Relaxed point defects in ThSi2 (I41/amd)

Each is one defect in a periodic cell, named by the atoms that it adds and removes. Nearby atoms may have rearranged, and its site needn't be the most stable one. Unless it was free, the lattice is the bulk crystal's, which may come from another functional.

One interstitial H atom (HSi8Th4), relaxed in r2SCAN with the lattice free:
13
Lattice="4.1389 4.1636 0.0042 6.2087 2.0741 -7.1959 -2.0608 2.0659 -7.1908" pbc="T T T"
Si 6.142 6.264 -13.286
Th 8.196 6.259 -10.898
Si 6.143 4.124 -9.709
Si 2.018 4.328 -9.685
H 6.158 6.772 -9.704
Si 4.102 4.199 -8.478
Th 2.007 2.12 -7.312
Th 6.156 2.102 -7.292
Si 4.091 4.189 -6.079
Si -0.057 2.109 -4.9
Si 4.065 2.123 -4.912
Th 6.161 4.194 -3.703
Si 1.988 2.131 -1.297
